Relaxed surfaces of BiSbCa2O6 (R3)

Miller indices refer to the conventional cell with roughly a = 5.7 Å, c = 14.8 Å. A slab's termination, or an adsorbate's site, needn't be the most stable one. Unless it was free, the lattice is the bulk crystal's, which may come from another functional.

A (01-12) slab (3 Bi, 6 Ca, 18 O and 3 Sb atoms), relaxed in r2SCAN with the first 10 atoms held:
30
Lattice="5.7441 0 0 0 5.9314 0 0 0 25.8086" pbc="T T F"
O 4.807 5.273 11.634
O 4.044 2.527 11.654
Ca 2.872 0.444 11.878
Sb 0 3.533 11.961
O 1.117 1.962 12.492
O 1.546 4.684 12.507
Ca 0 0.237 13.738
Bi 2.872 3.141 13.696
O 5.136 3.776 13.854
O 3.455 0.828 14.174
O 1.888 1.925 7.284
Ca 0.104 3.172 7.623
O 1.35 5.077 7.751
Sb 2.811 0.408 7.981
O 4.396 1.556 8.234
O 4.065 4.803 8.338
Ca 2.897 3.086 9.614
Bi 5.724 5.861 9.585
O 2.28 0.754 9.796
O 0.547 3.632 10.005
O 1.986 2.534 15.698
O 1.082 5.828 15.81
Ca 5.724 3.574 16.034
Sb 2.914 0.754 16.108
O 3.898 5.045 16.543
O 4.446 1.866 16.653
Ca 2.799 3.373 17.743
Bi 0.22 0.234 17.902
O 2.222 1.05 17.972
O 0.758 4.165 18.11

A (0001) slab (3 Bi, 6 Ca, 18 O and 3 Sb atoms), relaxed in r2SCAN with the first 10 atoms held:
30
Lattice="5.7441 0 0 -2.8721 4.9746 0 0 0 28.9043" pbc="T T F"
Ca 0 3.316 12.428
O 3.989 0.34 13.161
O 1.171 1.35 13.161
O 3.455 3.285 13.161
Sb 2.872 1.658 14.166
Bi 0 0 14.812
O 2.264 0.225 15.426
O 4.418 1.848 15.426
O 1.934 2.902 15.426
Ca 0 3.316 16.477
Ca 0 0 8.241
O 1.103 2.005 8.235
O -1.687 3.017 8.235
O 0.584 4.927 8.235
Sb 0 3.316 9.234
Bi 2.872 1.658 9.6
O -0.523 1.819 10.453
O 1.558 3.612 10.453
O -1.035 4.518 10.453
Ca 0 0 11.568
Ca 2.872 1.658 17.286
O 0.579 1.619 18.157
O -1.76 3.664 18.157
O 1.181 4.666 18.157
Sb 0 0 19.223
Bi 0 3.316 19.659
O 1.592 0.198 20.4
O 4.777 1.28 20.4
O 2.247 3.497 20.4
Ca 2.872 1.658 21.226

A (10-14) slab (4 Bi, 8 Ca, 24 O and 4 Sb atoms), relaxed in r2SCAN with the first 16 atoms held:
40
Lattice="5.7441 0 0 0 8.2569 0 0 0 26.6263" pbc="T T F"
O 0.583 0.368 11.437
O 5.136 4.175 11.44
Sb 0 2.273 11.598
Ca 0 6.313 11.717
Ca 2.872 8.162 12.007
Bi 2.872 3.989 12.067
O 4.044 1.922 12.589
O 1.934 6.021 12.808
O 1.117 2.734 13.191
O 4.418 6.867 13.435
O 3.455 4.364 14.399
O 2.264 8.171 14.403
Sb 2.872 6.269 14.561
Ca 2.872 2.052 14.68
Ca 0 3.902 14.97
Bi 0 7.985 15.03
O 4.71 6.632 7.76
O 2.341 8.234 8.235
O 3.194 4.528 8.56
Sb 3.034 6.457 8.729
Ca 2.844 2.239 8.786
Bi 0.082 8.135 9.068
Ca 5.55 4.319 9.197
O 1.211 6.226 9.573
O 4.735 2.054 9.771
O 1.436 2.825 10.314
O 4.031 7.018 10.297
O 4.976 1.793 15.516
O 1.154 5.888 15.458
O 4.005 6.738 16.113
O 1.604 2.795 16.5
O 0.565 0.039 17.166
O 4.907 3.839 17.224
Sb 5.607 1.979 17.455
Ca 0.027 5.854 17.585
Ca 2.681 7.75 17.827
O 3.933 1.306 18.128
Bi 2.63 3.489 18.374
O 2.039 5.62 18.379
O 0.901 2.292 19.036

A (11-26) slab (6 Bi, 12 Ca, 36 O and 6 Sb atoms), relaxed in r2SCAN with the first 20 atoms held:
60
Lattice="8.2569 0 0 -3.9961 9.1114 0 0 0 25.3049" pbc="T T F"
O 2.716 3.036 11.246
Ca -1.15 4.928 11.517
O 3.528 0.073 11.628
Sb 3.067 4.967 11.63
O 1.162 5.571 11.593
O 6.815 0.97 11.724
O 4.969 4.443 11.977
Bi 4.784 2.098 12.12
Ca 0.7 2.118 12.177
O 3.665 6.794 12.191
O -1.28 6.716 13.113
Ca 3.111 8.607 13.385
O 1.162 0.139 13.461
O -0.468 3.753 13.496
Sb -0.929 8.646 13.498
O 2.819 4.65 13.592
O 0.973 8.122 13.845
Bi 0.788 5.777 13.988
Ca 4.961 5.797 14.045
O 3.665 1.362 14.059
O -1.801 4.915 7.519
O 7.33 1.758 7.904
Ca 2.759 6.819 7.941
Bi 0.392 3.595 8.04
Sb -1.302 6.665 8.119
O 5.023 7.199 8.056
O 2.52 3.127 8.154
O 0.634 6.097 8.182
O -0.653 8.454 8.337
Ca 4.643 3.863 8.587
Ca 2.794 1.275 9.387
O 2.67 8.439 9.487
Sb 7.05 1.297 9.735
O 5.127 1.926 9.831
O 3.514 5.561 9.782
O -1.423 6.467 10.042
O 0.701 0.812 10.142
O -0.49 3.2 10.139
Ca 0.651 7.586 10.341
Bi 4.767 7.621 10.298
O 7.01 1.34 14.936
Ca 3.133 3.123 15.206
O 3.776 7.331 15.254
Sb -0.933 3.263 15.363
O 5.425 3.88 15.433
O -1.179 8.339 15.523
O 0.968 2.737 15.756
Bi 0.58 0.349 15.897
O -0.446 5.133 15.918
Ca 5.042 0.39 15.966
O 3.127 4.887 16.856
O 4.04 2.044 17.13
Ca -1.091 6.901 17.12
Sb 3.2 6.885 17.094
O 3.013 8.807 17.269
O -1.135 3.029 17.352
Ca 1.004 4.306 17.478
O 1.29 6.653 17.564
Bi 5.06 3.714 17.684
O 4.998 6.717 17.784
